Relaxed surfaces of FeNbScAl3 (R-3m)

Miller indices refer to the conventional cell with roughly a = 5.2 Å, c = 24.9 Å. A slab's termination, or an adsorbate's site, needn't be the most stable one. Unless it was free, the lattice is the bulk crystal's, which may come from another functional.

A (10-11) slab (36 Al, 12 Fe, 12 Nb and 12 Sc atoms, net moment 24.7 μB), relaxed in r2SCAN:
72
Lattice="8.8252 0 0 3.0303 9.8888 0 0 0 28.1236" pbc="T T F"
Fe 3.146 9.845 7.855
Sc 4.389 1.466 8.288
Sc 5.913 6.197 8.31
Al 3.398 4.373 8.431
Al 5.371 9.164 8.39
Al 7.41 1.815 8.475
Al 9.654 9.194 8.486
Al 8.267 4.263 8.563
Al 8.988 6.682 8.571
Nb 3.015 7.295 9.049
Nb 1.438 2.161 9.053
Fe 5.93 3.589 9.663
Fe 7.476 8.53 9.683
Nb 1.565 4.93 10.531
Nb 3.134 9.855 10.543
Al 2.932 0.435 10.702
Al 8.161 2.906 10.729
Al 3.646 2.97 10.692
Al 4.391 5.386 10.692
Al 5.22 7.883 10.704
Al 9.68 7.856 10.732
Sc 5.934 0.891 10.992
Sc 7.457 5.826 11.022
Fe 1.504 2.218 11.815
Fe 3.035 7.21 11.814
Sc 5.909 3.598 12.684
Sc 7.436 8.54 12.698
Al 8.191 1.533 12.975
Al 3.654 1.592 12.963
Al 8.97 4.028 12.969
Al 5.167 6.523 12.968
Al 9.72 6.473 12.969
Al 10.472 8.974 12.977
Nb 2.967 4.504 13.254
Nb 4.48 9.442 13.254
Fe 5.928 0.888 14.062
Fe 7.443 5.832 14.062
Nb 1.58 2.223 14.869
Nb 3.093 7.161 14.87
Al 3.665 0.243 15.148
Al 4.413 2.691 15.147
Al 8.202 0.184 15.161
Al 9.719 5.142 15.155
Al 5.166 5.192 15.155
Al 5.916 7.636 15.155
Sc 7.45 3.125 15.426
Sc 8.977 8.067 15.44
Fe 3.025 4.455 16.31
Fe 4.557 9.447 16.309
Sc 5.922 0.885 17.132
Sc 7.429 5.839 17.101
Al 8.924 1.341 17.422
Al 5.206 3.809 17.392
Al 9.666 3.782 17.42
Al 10.495 6.278 17.432
Al 11.24 8.694 17.432
Al 6.725 8.758 17.394
Nb 2.926 1.809 17.581
Nb 4.496 6.734 17.593
Fe 7.409 3.134 18.441
Fe 8.956 8.076 18.46
Nb 3.045 4.37 19.075
Nb 4.623 9.504 19.071
Al 5.231 2.471 19.637
Al 5.897 4.982 19.553
Al 6.619 7.402 19.561
Al 7.476 9.849 19.648
Al 9.515 2.501 19.733
Al 2.663 7.291 19.693
Sc 7.467 0.31 19.836
Sc 8.973 5.468 19.814
Fe 2.915 1.819 20.268

A (10-11) slab (18 Al, 6 Fe, 6 Nb and 6 Sc atoms, net moment 12 μB), relaxed in r2SCAN with the first 12 atoms held:
36
Lattice="5.1714 0 0 -2.5857 8.438 0 0 0 27.2923" pbc="T T F"
Fe 2.586 0.792 11.858
Sc 0 4.606 12.689
Al 2.586 3.042 12.988
Al -1.308 7.382 12.957
Al 1.308 7.382 12.957
Nb 0 1.507 13.246
Fe 2.586 5.407 14.062
Nb 2.586 0.87 14.877
Al 2.586 7.773 15.136
Al 1.308 3.433 15.166
Al 3.863 3.433 15.166
Sc 0 6.209 15.434
Fe 0 0.09 7.88
Sc 2.586 3.818 8.326
Al 0 2.404 8.413
Al -1.296 6.53 8.519
Al 1.296 6.53 8.519
Nb 2.586 0.69 8.999
Fe 0 4.632 9.68
Nb 0 0.104 10.541
Al 1.275 2.646 10.714
Al 3.896 2.646 10.714
Al 0 6.962 10.723
Sc 2.586 5.421 11.035
Fe 0 1.581 16.3
Sc 2.586 5.397 17.151
Al 0 3.861 17.405
Al -1.265 8.155 17.397
Al 1.265 8.155 17.397
Nb 2.586 2.305 17.613
Fe 0 6.197 18.466
Nb 0 1.583 19.008
Al 1.298 4.163 19.616
Al 3.873 4.163 19.616
Al 2.586 0.32 19.674
Sc 2.586 7.011 19.821

A (01-12) slab (18 Al, 6 Fe, 6 Nb and 6 Sc atoms, net moment 11.8 μB), relaxed in r2SCAN with the first 12 atoms held:
36
Lattice="5.1714 0 0 0 8.8252 0 0 0 26.0128" pbc="T T F"
Fe 2.586 1.382 11.694
Al 1.308 3.644 11.723
Al 3.863 3.644 11.723
Fe 0 5.795 11.694
Al 1.308 7.946 11.664
Al 3.863 7.946 11.664
Sc 0 1.391 13.283
Nb 2.586 5.721 13.253
Al 2.586 2.895 13.805
Al 0 7.179 13.796
Nb 0 4.354 14.348
Sc 2.586 8.683 14.318
Al 1.265 0.574 7.416
Al 3.906 0.574 7.416
Al 1.292 5.152 7.435
Al 3.88 5.152 7.435
Fe 0 2.853 7.626
Fe 2.586 7.232 7.787
Sc 2.586 2.907 8.912
Nb 0 7.222 8.986
Al 0 4.442 9.575
Al 2.586 8.785 9.612
Sc 0 1.387 10.081
Nb 2.586 5.864 10.158
Al 1.262 2.097 15.936
Al 3.91 2.097 15.936
Fe 2.586 4.267 15.928
Al 1.292 6.434 15.914
Al 3.879 6.434 15.914
Fe 0 8.677 15.952
Nb 0 4.254 17.29
Sc 2.586 8.802 17.468
Al 0 1.494 18.242
Nb 2.586 2.923 18.213
Al 2.586 5.652 18.208
Sc 0 7.185 18.41

A (0001) slab (12 Al, 4 Fe, 4 Nb and 4 Sc atoms, net moment 9 μB), relaxed in r2SCAN with the first 8 atoms held:
24
Lattice="5.1714 0 0 -2.5857 4.4785 0 0 0 29.9178" pbc="T T F"
Sc 2.586 1.493 13.07
Fe 0 0 13.617
Sc 0 2.986 14.163
Al 1.278 0.738 15.755
Al 3.894 0.738 15.755
Al 2.586 3.003 15.755
Nb 0 2.986 17.311
Fe 2.586 1.493 17.769
Al 2.586 0.023 7.55
Al 1.313 2.228 7.55
Al 3.859 2.228 7.55
Nb 0 0 8.867
Fe 0 2.986 9.528
Nb 2.586 1.493 9.994
Al 0 1.472 11.477
Al -1.31 3.742 11.477
Al 1.31 3.742 11.477
Nb 0 0 18.229
Al -1.287 2.243 19.79
Al 1.287 2.243 19.79
Al 0 4.471 19.79
Sc 0 0 21.395
Fe 0 2.986 21.893
Sc 2.586 1.493 22.513

A (11-26) slab (30 Al, 10 Fe, 10 Nb and 10 Sc atoms, net moment 21.8 μB), relaxed in r2SCAN:
60
Lattice="8.957 0 0 2.9857 9.7833 0 0 0 25.809" pbc="T T F"
Al 4.514 5.478 7.522
Sc 7.478 1.639 8.275
Al 2.25 4.655 8.402
Al 6.717 4.683 8.408
Al 8.025 9.347 8.402
Al 3.948 9.417 8.362
Nb 8.983 6.552 8.582
Fe 3.015 7.047 8.563
Fe 1.462 2.075 8.69
Sc 4.458 2.618 8.795
Nb 5.939 7.314 8.989
Al 10.42 8.76 9.497
Al 8.963 3.963 9.603
Sc 2.984 0.31 10.444
Nb 4.498 5.27 10.545
Fe 5.964 0.823 10.603
Al 6.687 3.303 10.688
Al 2.263 3.354 10.706
Fe 7.474 5.692 10.696
Al 3.737 8.092 10.7
Al 8.219 8.133 10.696
Nb 10.421 6.069 10.937
Sc 8.952 1.257 10.951
Al 4.503 2.615 11.822
Al 5.958 7.386 11.83
Nb 8.953 3.931 12.639
Sc 10.455 8.745 12.611
Al 2.235 1.911 12.92
Al 6.716 1.943 12.892
Fe 2.986 4.316 12.905
Al 3.737 6.721 12.889
Al 8.212 6.69 12.917
Fe 4.479 9.208 12.905
Nb 5.975 4.702 13.17
Sc 7.46 9.67 13.198
Al 8.97 1.246 13.979
Al 10.425 6.017 13.987
Nb 4.507 2.563 14.872
Sc 5.977 7.376 14.858
Al 2.234 0.541 15.109
Al 6.709 0.499 15.113
Fe 7.454 2.94 15.113
Al 3.709 5.278 15.103
Al 8.242 5.33 15.121
Fe 8.964 7.81 15.206
Nb 1.474 3.362 15.264
Sc 2.988 8.322 15.365
Al 5.966 4.669 16.206
Al 7.494 9.655 16.312
Nb 8.99 1.318 16.82
Sc 10.471 6.014 17.014
Fe 4.509 6.558 17.119
Fe 2.957 1.585 17.246
Nb 5.945 2.081 17.227
Al 8.212 3.949 17.401
Al 3.721 3.978 17.407
Al 5.009 8.999 17.447
Al 9.889 9.069 17.407
Sc 7.45 6.993 17.534
Al 1.458 3.154 18.287

A (02-21) slab (30 Al, 10 Fe, 10 Nb and 10 Sc atoms, net moment 21.4 μB), relaxed in r2SCAN with the first 20 atoms held:
60
Lattice="5.1714 0 0 -2.5857 16.6767 0 0 0 26.182" pbc="T T F"
Nb 2.586 7.415 11.085
Fe 2.586 12.006 11.498
Nb 2.586 16.598 11.911
Al -1.308 9.811 12.041
Al 1.308 9.811 12.041
Al 2.586 1.47 12.067
Sc 0 3.057 12.192
Fe 0 7.737 12.613
Sc 0 12.417 13.034
Al 1.308 5.663 13.185
Al 3.863 5.663 13.185
Al 2.586 14.004 13.159
Nb 0 15.553 13.315
Fe 2.586 3.468 13.728
Nb 2.586 8.059 14.141
Al 1.308 1.272 14.271
Al 3.863 1.272 14.271
Al 0 9.608 14.297
Sc 2.586 11.195 14.423
Fe 2.586 15.875 14.843
Al 0 1.611 7.452
Nb 2.586 0.334 7.813
Sc 2.586 3.326 7.755
Fe 2.586 8.087 8.54
Al 0 14.382 8.517
Al 1.295 5.976 8.643
Al 3.876 5.976 8.643
Sc 2.586 12.902 8.653
Nb 2.586 15.935 9.053
Fe 0 3.845 9.265
Al 2.586 10.147 9.724
Al 1.266 1.702 9.803
Al 3.905 1.702 9.803
Nb 0 8.372 9.825
Sc 0 11.569 10.026
Fe 0 16.287 10.363
Sc 2.586 4.273 10.784
Al 0 5.837 10.903
Al -1.294 14.191 10.934
Al 1.294 14.191 10.934
Sc 0 3.87 15.304
Al 2.586 5.367 15.393
Al -1.263 13.784 15.424
Al 1.263 13.784 15.424
Nb 0 7.055 15.585
Fe 0 11.614 15.939
Nb 0 16.222 16.313
Al 0 1.087 16.53
Al -1.301 9.461 16.557
Al 1.301 9.461 16.557
Fe 2.586 7.349 16.771
Sc 2.586 2.681 16.871
Sc 2.586 12.095 17.488
Nb 2.586 15.138 17.457
Al 1.263 5.349 17.676
Al 3.908 5.349 17.676
Al 0 13.778 17.78
Fe 0 3.092 18.036
Al 1.283 0.701 18.723
Al 3.888 0.701 18.723

A (11-20) slab (24 Al, 8 Fe, 8 Nb and 8 Sc atoms, net moment 15.2 μB), relaxed in r2SCAN:
48
Lattice="8.8252 0 0 -3.0303 8.4289 0 0 0 25.2125" pbc="T T F"
Al 5.387 4.093 7.526
Al 0.408 4.335 7.526
Al 1.326 2.114 8.616
Al 4.469 6.315 8.616
Sc 4.378 1.711 8.749
Sc 1.417 6.718 8.749
Fe 2.897 4.214 8.783
Nb 7.351 2.754 8.987
Nb -1.556 5.675 8.987
Fe 0 0 9.055
Al 6.557 0.04 9.848
Al -0.762 8.389 9.848
Al 0.674 4.153 10.079
Al 5.121 4.276 10.079
Fe 4.413 0 11.23
Nb -0.084 1.573 11.339
Al 5.9 2.107 11.327
Sc 2.873 2.625 11.301
Sc 2.922 5.804 11.301
Al -0.105 6.322 11.327
Nb 5.879 6.855 11.339
Fe -1.515 4.214 11.357
Al 2.15 0.005 12.502
Al 3.645 8.424 12.502
Al 0.635 4.219 12.71
Al 5.16 4.21 12.71
Fe 0 0 13.855
Sc 4.437 1.589 13.912
Al 1.41 2.107 13.886
Nb 7.394 2.641 13.873
Nb -1.599 5.788 13.873
Al 4.385 6.322 13.886
Sc 1.358 6.839 13.912
Fe 2.897 4.214 13.983
Al 6.636 0.061 15.134
Al -0.841 8.368 15.134
Al 0.753 4.174 15.364
Al 5.042 4.255 15.364
Nb -0.041 1.46 16.226
Fe -1.515 4.214 16.158
Nb 5.836 6.969 16.226
Fe 4.413 0 16.43
Sc 2.932 2.503 16.463
Sc 2.863 5.926 16.463
Al 5.984 2.101 16.597
Al -0.189 6.328 16.597
Al 1.923 0.121 17.687
Al 3.872 8.308 17.687

A (02-21) slab (60 Al, 20 Fe, 20 Nb and 20 Sc atoms, net moment 43.2 μB), relaxed in r2SCAN:
120
Lattice="10.3427 0 0 -2.5857 16.6767 0 0 0 26.0514" pbc="T T F"
Fe -0.001 12.19 7.762
Al 0 1.654 7.891
Al 5.171 1.655 7.891
Al 3.892 10 8.017
Al 6.451 9.998 8.018
Al -1.293 10.055 7.955
Al 1.293 10.056 7.954
Nb 2.585 0.381 8.221
Nb 7.758 0.36 8.24
Sc 2.587 3.359 8.183
Sc 7.755 3.356 8.184
Fe 2.557 8.082 8.944
Fe 7.786 8.082 8.947
Sc 2.535 12.805 8.887
Sc 7.807 12.804 8.888
Al 0 14.446 8.899
Al 5.172 14.425 8.903
Al 1.295 5.987 9.044
Al 3.874 5.999 9.037
Al 6.469 5.999 9.035
Al 9.048 5.987 9.041
Nb 2.587 15.965 9.452
Nb 7.756 15.964 9.453
Fe -0.003 3.865 9.692
Fe 5.175 3.868 9.684
Nb 0 8.417 10.033
Nb 5.171 8.406 10.033
Al 1.269 1.715 10.236
Al 3.903 1.718 10.234
Al 6.437 1.717 10.24
Al 9.077 1.714 10.241
Al 2.589 10.119 10.252
Al 7.754 10.12 10.253
Sc 5.171 11.587 10.32
Sc 0 11.594 10.358
Fe 0.002 16.285 10.772
Fe 5.17 16.291 10.791
Sc 2.588 4.291 11.209
Sc 7.755 4.293 11.207
Al -0.001 5.881 11.301
Al 5.172 5.875 11.3
Al -1.3 14.18 11.309
Al 1.3 14.179 11.306
Al 3.872 14.166 11.288
Al 6.471 14.167 11.291
Nb 2.591 7.429 11.532
Nb 7.752 7.43 11.533
Fe 2.59 12.002 11.921
Fe 7.753 12.002 11.923
Nb 2.589 16.597 12.324
Nb 7.754 16.597 12.324
Al 2.59 1.456 12.511
Al 7.753 1.461 12.516
Al -1.307 9.81 12.462
Al 1.308 9.811 12.462
Al 3.867 9.813 12.461
Al 6.475 9.813 12.461
Sc 0.001 3.061 12.617
Sc 5.171 3.061 12.632
Fe 0 7.737 13.026
Fe 5.171 7.737 13.026
Sc -0.001 12.413 13.434
Sc 5.172 12.413 13.419
Al 2.59 14.013 13.536
Al 7.753 14.018 13.541
Al 1.307 5.664 13.589
Al 3.867 5.661 13.59
Al 6.475 5.661 13.591
Al 9.035 5.663 13.589
Nb 0.003 15.554 13.727
Nb 5.168 15.553 13.727
Fe 2.59 3.472 14.128
Fe 7.753 3.472 14.13
Nb 2.591 8.044 14.518
Nb 7.752 8.045 14.519
Al 1.3 1.294 14.742
Al 9.042 1.295 14.745
Al 3.872 1.307 14.76
Al 6.471 1.308 14.763
Al 0.001 9.593 14.75
Al 5.171 9.599 14.752
Sc 2.587 11.181 14.844
Sc 7.755 11.183 14.843
Fe 2.587 15.86 15.26
Fe 7.755 15.866 15.279
Sc 0 3.88 15.694
Sc 5.171 3.887 15.731
Al 2.589 5.354 15.798
Al 7.754 5.355 15.799
Al -1.269 13.759 15.816
Al 1.266 13.76 15.81
Al 3.906 13.757 15.811
Al 6.44 13.756 15.817
Nb 0 7.057 16.018
Nb 5.172 7.068 16.019
Fe 0.003 11.609 16.36
Fe 5.168 11.606 16.367
Nb 0.001 16.187 16.599
Nb 5.17 16.186 16.599
Al -1.295 9.487 17.007
Al 1.295 9.487 17.01
Al 3.874 9.475 17.016
Al 6.469 9.475 17.014
Al 5.171 1.049 17.148
Fe 2.556 7.392 17.105
Fe 7.786 7.392 17.107
Al 0 1.028 17.152
Sc 2.535 2.67 17.164
Sc 7.808 2.669 17.165
Nb 2.585 15.114 17.812
Nb 7.758 15.093 17.831
Sc 2.587 12.118 17.867
Sc 7.756 12.115 17.868
Al 3.891 5.476 18.034
Al 6.451 5.474 18.034
Al 1.293 5.419 18.097
Al 9.049 5.418 18.097
Al 0 13.82 18.16
Al 5.171 13.819 18.161
Fe 0.001 3.284 18.289
